Relaxed crystal structures

ZrZn2 (Fd-3m), relaxed in PBE:
{"group": "Fd-3m", "origin": 2, "cell": {"a": 7.398}, "sites": [["Zr", "8a", 0.125, 0.125, 0.125], ["Zn", "16d", 0.5, 0.5, 0.5]]}

ZrNi2 (Fd-3m), relaxed in PBE:
{"group": "Fd-3m", "origin": 2, "cell": {"a": 6.97}, "sites": [["Zr", "8a", 0.125, 0.125, 0.125], ["Ni", "16d", 0.5, 0.5, 0.5]]}

YNi2 (Fd-3m), no spin, relaxed in PBE:
{"group": "Fd-3m", "origin": 2, "cell": {"a": 7.187}, "sites": [["Y", "8a", 0.125, 0.125, 0.125], ["Ni", "16d", 0.5, 0.5, 0.5]]}

TaCo2 (Fd-3m), relaxed in PBE:
{"group": "Fd-3m", "origin": 2, "cell": {"a": 6.725}, "sites": [["Ta", "8a", 0.125, 0.125, 0.125], ["Co", "16d", 0.5, 0.5, 0.5]]}

TaCo2 (Fd-3m), no spin, relaxed in PBE:
{"group": "Fd-3m", "origin": 2, "cell": {"a": 6.721}, "sites": [["Ta", "8a", 0.125, 0.125, 0.125], ["Co", "16d", 0.5, 0.5, 0.5]]}

ZrMo2 (Fd-3m), relaxed in PBE:
{"group": "Fd-3m", "origin": 2, "cell": {"a": 7.613}, "sites": [["Zr", "8a", 0.125, 0.125, 0.125], ["Mo", "16d", 0.5, 0.5, 0.5]]}

HfMn2 (Fd-3m), relaxed in PBE:
{"group": "Fd-3m", "origin": 2, "cell": {"a": 6.976}, "sites": [["Hf", "8a", 0.125, 0.125, 0.125], ["Mn", "16d", 0.5, 0.5, 0.5]]}

TiMn2 (Fd-3m), relaxed in PBE:
{"group": "Fd-3m", "origin": 2, "cell": {"a": 6.732}, "sites": [["Ti", "8a", 0.125, 0.125, 0.125], ["Mn", "16d", 0.5, 0.5, 0.5]]}

ScCo2 (Fd-3m), no spin, relaxed in PBE:
{"group": "Fd-3m", "origin": 2, "cell": {"a": 6.839}, "sites": [["Sc", "8a", 0.125, 0.125, 0.125], ["Co", "16d", 0.5, 0.5, 0.5]]}
